Relaxed structures: Sb(0001) on TiO2(001) (anatase structure)

The metal film is strained to fit the substrate, and the learned potential PET-MAD placed it. DFT then relaxed the substrate's upper half and the film's two nearest planes, with the rest of the film rigid.

The substrate's slab alone (64 O and 32 Ti atoms), relaxed in r2SCAN+rVV10:
96
Lattice="-7.5513 0 0 -3.7757 -15.1026 0 0 0 31.0946" pbc="T T F"
O -7.551 -13.416 5.5
O -3.775 -13.416 5.5
O -7.551 -9.641 5.5
O -3.775 -9.641 5.5
O -7.551 -5.865 5.5
O -3.775 -5.865 5.5
O -7.551 -2.09 5.5
O -3.775 -2.09 5.5
Ti -7.551 -15.066 6.056
Ti -3.775 -15.066 6.056
Ti -7.551 -11.29 6.056
Ti -3.775 -11.29 6.056
Ti -7.551 -7.514 6.056
Ti -3.775 -7.514 6.056
Ti -7.551 -3.739 6.056
Ti -3.775 -3.739 6.056
O -9.439 -11.521 6.418
O -5.663 -11.521 6.418
O -9.439 -7.745 6.418
O -5.663 -7.745 6.418
O -5.663 -3.97 6.418
O -1.887 -3.97 6.418
O -5.663 -0.194 6.418
O -1.887 -0.194 6.418
O -7.551 -15.011 7.98
O -3.775 -15.011 7.98
O -7.551 -11.235 7.98
O -3.775 -11.235 7.98
O -7.551 -7.46 7.98
O -3.775 -7.46 7.98
O -7.551 -3.684 7.98
O -3.775 -3.684 7.98
Ti -9.438 -11.36 8.373
Ti -5.662 -11.36 8.373
Ti -9.438 -7.584 8.373
Ti -5.662 -7.584 8.373
Ti -5.662 -3.809 8.373
Ti -1.887 -3.809 8.373
Ti -5.662 -0.033 8.373
Ti -1.887 -0.033 8.373
O -9.439 -13.215 8.783
O -5.663 -13.215 8.783
O -9.439 -9.439 8.783
O -5.663 -9.439 8.783
O -5.663 -5.663 8.783
O -1.888 -5.663 8.783
O -5.663 -1.888 8.783
O -1.888 -1.888 8.783
O -9.439 -11.327 10.367
O -5.663 -11.327 10.367
O -5.663 -7.551 10.367
O -1.888 -7.551 10.367
O -5.663 -3.776 10.367
O -1.888 -3.776 10.367
O -5.663 0 10.367
O -1.888 0 10.367
Ti -9.439 -13.248 10.777
Ti -5.663 -13.248 10.777
Ti -9.439 -9.473 10.777
Ti -5.663 -9.473 10.777
Ti -5.663 -5.697 10.777
Ti -1.888 -5.697 10.777
Ti -5.663 -1.921 10.777
Ti -1.888 -1.921 10.777
O -7.551 -13.123 11.169
O -3.776 -13.123 11.169
O -7.551 -9.348 11.169
O -3.776 -9.348 11.169
O -7.551 -5.572 11.169
O -3.776 -5.572 11.169
O -7.551 -1.796 11.169
O -3.776 -1.796 11.169
O -9.439 -13.41 12.731
O -5.663 -13.41 12.731
O -9.439 -9.634 12.731
O -5.663 -9.634 12.731
O -5.663 -5.859 12.731
O -1.888 -5.859 12.731
O -5.663 -2.083 12.731
O -1.887 -2.083 12.731
Ti -7.551 -13.18 13.093
Ti -3.775 -13.18 13.093
Ti -7.551 -9.404 13.093
Ti -3.775 -9.404 13.093
Ti -7.551 -5.628 13.093
Ti -3.775 -5.628 13.093
Ti -7.551 -1.853 13.093
Ti -3.775 -1.853 13.093
O -7.551 -11.53 13.649
O -3.775 -11.53 13.649
O -7.551 -7.755 13.649
O -3.775 -7.755 13.649
O -7.551 -3.979 13.649
O -3.775 -3.979 13.649
O -7.551 -0.203 13.649
O -3.775 -0.203 13.649

The strained film alone (42 Sb atoms), relaxed in r2SCAN+rVV10:
42
Lattice="-7.5513 0 0 -3.7757 -15.1026 0 0 0 31.0946" pbc="T T F"
Sb -5.695 -14.818 15.005
Sb -9.471 -12.66 15.005
Sb -5.695 -10.503 15.005
Sb -9.471 -8.345 15.005
Sb -5.695 -6.187 15.005
Sb -1.92 -4.03 15.005
Sb -5.695 -1.872 15.005
Sb -10.737 -14.816 16.517
Sb -6.961 -12.659 16.517
Sb -3.185 -10.501 16.517
Sb -6.961 -8.344 16.517
Sb -3.185 -6.186 16.517
Sb -6.961 -4.029 16.517
Sb -3.185 -1.871 16.517
Sb -8.234 -14.822 18.818
Sb -4.459 -12.665 18.818
Sb -8.234 -10.507 18.818
Sb -4.459 -8.35 18.818
Sb -8.234 -6.192 18.818
Sb -4.459 -4.035 18.818
Sb -0.683 -1.877 18.818
Sb -5.717 -14.822 20.328
Sb -9.493 -12.665 20.328
Sb -5.717 -10.507 20.328
Sb -9.493 -8.35 20.328
Sb -5.717 -6.192 20.328
Sb -1.942 -4.035 20.328
Sb -5.717 -1.877 20.328
Sb -10.752 -14.822 22.599
Sb -6.976 -12.665 22.599
Sb -3.2 -10.507 22.599
Sb -6.976 -8.35 22.599
Sb -3.2 -6.192 22.599
Sb -6.976 -4.035 22.599
Sb -3.2 -1.877 22.599
Sb -8.234 -14.822 24.109
Sb -4.459 -12.665 24.109
Sb -8.234 -10.507 24.109
Sb -4.459 -8.35 24.109
Sb -8.234 -6.192 24.109
Sb -4.459 -4.035 24.109
Sb -0.683 -1.877 24.109
